Relaxed surfaces of Mg6PtO8 (Cmcm)

Miller indices refer to the conventional cell with roughly a = 6.0 Å, b = 11.9 Å, c = 8.5 Å. A slab's termination, or an adsorbate's site, needn't be the most stable one. Unless it was free, the lattice is the bulk crystal's, which may come from another functional.

A (001) slab (24 Mg, 32 O and 4 Pt atoms), relaxed in r2SCAN with the first 30 atoms held:
60
Lattice="5.9594 0 0 2.9797 5.947 0 0 0 29.2618" pbc="T T F"
Mg 2.98 1.483 11.401
O 1.58 3.077 11.401
O 4.379 3.077 11.401
Mg 5.959 4.383 11.401
Pt 2.98 4.533 11.401
O 4.549 5.866 11.401
O 7.369 5.866 11.401
O 2.98 4.479 13.424
Mg 1.483 0 13.522
Mg 4.477 0 13.522
O 2.98 1.511 13.492
Mg 1.49 2.973 13.522
Mg 4.47 2.973 13.522
O 5.959 1.468 13.62
O 5.959 4.436 13.552
O 1.57 0.081 15.642
O 4.39 0.081 15.642
Pt 5.959 1.414 15.642
Mg 2.98 1.564 15.642
O 4.56 2.87 15.642
O 7.359 2.87 15.642
Mg 5.959 4.464 15.642
O 5.959 1.468 17.665
O 5.959 4.436 17.733
Mg 1.483 0 17.763
Mg 4.477 0 17.763
O 2.98 1.511 17.793
Mg 1.49 2.973 17.763
Mg 4.47 2.973 17.763
O 2.98 4.479 17.861
O 1.612 0.071 7.209
O 4.348 0.071 7.209
Pt 5.959 1.348 7.166
Mg 2.98 1.577 7.184
O 4.589 2.823 7.188
O 7.33 2.823 7.188
Mg 5.959 4.44 7.164
O 5.959 1.453 9.107
O 2.98 1.518 9.346
Mg 1.511 2.992 9.26
Mg 4.448 2.992 9.26
O 5.959 4.414 9.28
Mg 4.496 5.921 9.265
Mg 7.423 5.921 9.265
O 2.98 4.491 9.382
Mg 2.98 1.487 19.864
O 1.578 3.072 19.867
O 4.382 3.072 19.867
Mg 5.959 4.392 19.887
Pt 2.98 4.523 19.893
O 4.537 5.868 19.858
O 7.382 5.868 19.858
Mg 1.476 0.055 21.934
Mg 4.483 0.055 21.934
O 2.98 1.499 21.93
Mg 4.542 2.9 21.953
Mg 7.377 2.9 21.953
O 5.959 4.442 21.99
O 2.98 4.461 21.959
O 5.959 1.459 22.264

A (120) slab (60 Mg, 80 O and 10 Pt atoms), relaxed in r2SCAN:
150
Lattice="8.4823 0 0 0 16.8381 0 0 0 23.013" pbc="T T F"
O 6.362 3.151 6.965
O 2.121 15.812 7.032
Mg 2.121 0.944 7.337
O 4.277 1.044 7.343
O 8.446 1.044 7.343
O 2.121 2.98 7.3
Mg 0.057 3.164 7.298
Mg 4.185 3.164 7.298
O 4.35 5.211 7.335
O 8.374 5.211 7.335
O 6.362 7.142 7.31
Mg 0.001 7.345 7.285
Mg 4.241 7.345 7.285
O 2.121 7.552 7.275
O 0.108 9.5 7.298
Pt 2.121 9.542 7.277
O 4.133 9.5 7.298
O 2.121 11.617 7.302
Mg 4.375 11.586 7.322
Mg 8.349 11.586 7.322
O 6.362 11.784 7.341
O 0.034 13.734 7.329
O 4.207 13.734 7.329
Mg 6.362 13.734 7.315
Mg 6.362 1.12 7.382
Pt 6.362 5.122 7.37
Mg 2.121 13.794 7.354
Mg 0.118 15.8 7.372
Mg 4.124 15.8 7.372
O 6.362 15.802 7.377
O 2.121 9.5 9.221
Pt 2.121 3.189 9.346
O 6.362 5.423 9.316
Mg 6.362 7.457 9.305
O 6.362 0.963 9.434
Mg 0.005 1.068 9.408
Mg 4.236 1.068 9.408
O 2.121 1.178 9.401
O 0.094 3.167 9.394
O 4.147 3.167 9.394
Mg 0.033 5.258 9.376
Mg 4.208 5.258 9.376
Mg 2.121 7.333 9.365
O 0.044 7.394 9.381
O 4.197 7.394 9.381
Mg 4.276 9.488 9.375
Mg 8.447 9.488 9.375
Mg 2.121 11.583 9.415
O 4.25 11.574 9.433
Mg 6.362 11.618 9.385
O 8.473 11.574 9.433
O 2.121 13.604 9.43
Mg 4.244 13.708 9.421
O 6.362 13.739 9.35
Mg 8.479 13.708 9.421
O 4.339 15.801 9.449
Pt 6.362 15.773 9.447
O 8.384 15.801 9.449
O 2.121 5.253 9.513
O 6.362 9.483 9.521
O 2.121 3.173 11.386
O 6.362 7.369 11.353
O 0.044 1.088 11.516
Mg 2.121 1.056 11.474
O 4.197 1.088 11.516
Mg 6.362 1.139 11.46
Mg 0 3.173 11.507
Mg 4.241 3.173 11.507
O 4.285 5.257 11.497
Mg 6.362 5.289 11.539
O 8.438 5.257 11.497
O 2.121 7.257 11.518
Mg 0.002 7.385 11.489
Mg 4.239 7.385 11.489
Pt 6.362 9.431 11.537
O 4.338 9.469 11.5
O 8.385 9.469 11.5
O 6.362 11.449 11.522
Mg 0 11.592 11.507
Mg 4.241 11.592 11.507
O 2.121 11.734 11.491
O 0.097 13.714 11.513
O 4.144 13.714 11.513
Pt 2.121 13.752 11.476
Mg 4.244 15.798 11.524
Mg 8.48 15.798 11.524
O 6.362 15.926 11.495
O 6.362 3.172 11.627
Mg 2.121 5.206 11.553
O 2.121 15.814 11.66
O 6.362 1.092 13.5
O 2.121 13.7 13.492
Mg 4.274 1.087 13.637
Mg 8.449 1.087 13.637
O 4.336 3.178 13.619
O 8.388 3.178 13.619
O 6.362 5.167 13.612
Mg 4.247 5.277 13.605
Mg 8.477 5.277 13.605
O 2.121 5.382 13.579
O 0.098 7.383 13.564
Pt 2.121 7.41 13.566
O 4.143 7.383 13.564
Mg 0.003 9.475 13.592
Mg 4.238 9.475 13.592
O 6.362 9.579 13.583
O 0.009 11.609 13.58
Mg 2.121 11.565 13.628
O 4.232 11.609 13.58
Mg 6.362 11.6 13.598
Mg 0.035 13.696 13.638
Mg 4.206 13.696 13.638
O 4.285 15.789 13.633
O 8.438 15.789 13.633
Mg 6.362 15.85 13.648
O 2.121 0.922 13.697
Pt 6.362 3.156 13.667
O 2.121 9.444 13.663
Mg 2.121 15.727 13.708
O 6.362 13.683 13.792
Pt 2.121 1.223 15.643
Mg 2.121 5.225 15.631
O 2.121 7.381 15.637
Mg 4.359 7.383 15.641
Mg 8.365 7.383 15.641
O 0.109 1.134 15.678
O 4.132 1.134 15.678
Mg 4.298 3.181 15.715
Mg 8.426 3.181 15.715
O 6.362 3.365 15.713
O 0.036 5.301 15.67
O 4.205 5.301 15.67
Mg 6.362 5.401 15.676
Mg 2.121 9.449 15.698
O 4.275 9.449 15.684
Mg 6.362 9.389 15.659
O 8.449 9.449 15.684
O 2.121 11.399 15.672
Mg 0.134 11.597 15.692
Mg 4.107 11.597 15.692
O 6.362 11.566 15.711
Pt 6.362 13.641 15.736
O 4.349 13.683 15.715
O 8.374 13.683 15.715
O 6.362 15.632 15.738
Mg -0.001 15.838 15.728
Mg 4.242 15.838 15.728
O 2.121 16.041 15.703
O 2.121 3.194 16.048
O 6.362 7.371 15.981

A (130) slab (48 Mg, 64 O and 8 Pt atoms), relaxed in r2SCAN with the first 46 atoms held:
120
Lattice="8.4823 0 0 0 10.7365 0 0 0 27.1315" pbc="T T F"
O 6.362 2.887 11.211
O 2.121 2.797 11.346
Mg 0 2.914 11.326
Mg 4.241 2.914 11.326
Mg 6.362 0.847 11.732
Mg 2.121 0.802 11.799
O 4.271 0.831 11.755
O 8.452 0.831 11.755
O 2.121 9.499 12.012
Mg 0 9.517 12.148
Mg 4.241 9.517 12.148
O 6.362 9.534 12.284
O 0.03 7.466 12.54
O 4.211 7.466 12.54
Mg 6.362 7.496 12.496
Mg 2.121 7.451 12.564
O 6.362 5.5 12.949
Mg 0 5.383 12.969
Mg 4.241 5.383 12.969
O 2.121 5.41 13.085
Pt 2.121 3.365 13.325
O 0.098 3.336 13.37
O 4.143 3.336 13.37
O 6.362 1.129 13.835
Mg 0 1.261 13.798
Mg 4.241 1.261 13.798
O 2.121 1.394 13.762
O 4.339 9.923 14.227
O 8.384 9.923 14.227
Pt 6.362 9.894 14.271
O 6.362 7.848 14.511
O 2.121 7.758 14.647
Mg 0 7.876 14.627
Mg 4.241 7.876 14.627
Mg 6.362 5.808 15.032
Mg 2.121 5.763 15.1
O 4.271 5.792 15.056
O 8.452 5.792 15.056
O 2.121 3.724 15.312
Mg 0 3.742 15.449
Mg 4.241 3.742 15.449
O 6.362 3.76 15.585
O 0.03 1.692 15.841
O 4.211 1.692 15.841
Mg 6.362 1.721 15.797
Mg 2.121 1.676 15.865
O 2.121 2.057 7.106
Mg 0.245 1.679 7.213
Mg 3.996 1.679 7.213
O 6.362 1.769 7.199
O 6.362 8.562 7.707
O 4.358 10.572 7.719
O 8.365 10.572 7.719
Pt 6.362 10.549 7.758
O 2.121 8.495 8.061
Mg 0.067 8.624 8.055
Mg 4.174 8.624 8.055
Mg 2.121 6.546 8.525
O 4.283 6.62 8.505
O 8.441 6.62 8.505
Mg 6.362 6.677 8.521
O 2.121 4.617 8.686
Mg 0.141 4.632 8.946
Mg 4.1 4.632 8.946
O 6.362 4.61 8.931
Mg 2.121 2.632 9.042
O 0.03 2.537 9.146
O 4.211 2.537 9.146
Mg 6.362 2.581 9.062
O 6.362 0.599 9.571
Mg 0.058 0.408 9.688
Mg 4.183 0.408 9.688
O 2.121 0.427 9.798
Pt 2.121 9.112 10.032
O 0.092 9.093 10.102
O 4.149 9.093 10.102
Mg 0.015 7.041 10.525
Mg 4.226 7.041 10.525
O 2.121 7.149 10.495
O 6.362 6.914 10.561
Pt 6.362 4.932 10.959
O 4.344 4.959 10.95
O 8.379 4.959 10.95
Mg 0.011 10.359 16.246
Mg 4.231 10.359 16.246
O 6.362 10.465 16.233
O 2.121 10.349 16.342
O 0.1 8.298 16.635
Pt 2.121 8.33 16.624
O 4.142 8.298 16.635
O 6.362 6.088 17.119
Mg 4.248 6.235 17.086
Mg 8.475 6.235 17.086
O 2.121 6.354 17.06
O 4.304 4.19 17.524
O 8.42 4.19 17.524
Pt 6.362 4.139 17.618
O 2.121 1.842 17.85
O 6.362 2.064 17.906
Mg 4.291 1.985 18.033
Mg 8.433 1.985 18.033
Mg 6.362 10.644 18.286
Mg 2.121 10.698 18.35
O 4.276 10.706 18.299
O 8.447 10.706 18.299
O 2.121 8.727 18.664
Mg 4.379 8.726 18.659
Mg 8.344 8.726 18.659
Pt 2.121 3.483 18.957
Mg 6.362 6.82 19.044
O 6.362 8.785 18.99
Mg 2.121 6.753 19.094
O 4.259 6.752 19.091
O 8.465 6.752 19.091
O 6.362 4.82 19.592
O 0.506 2.926 19.797
O 3.735 2.926 19.797
Mg 4.323 4.85 19.754
Mg 8.401 4.85 19.754
O 2.121 5.109 20.11
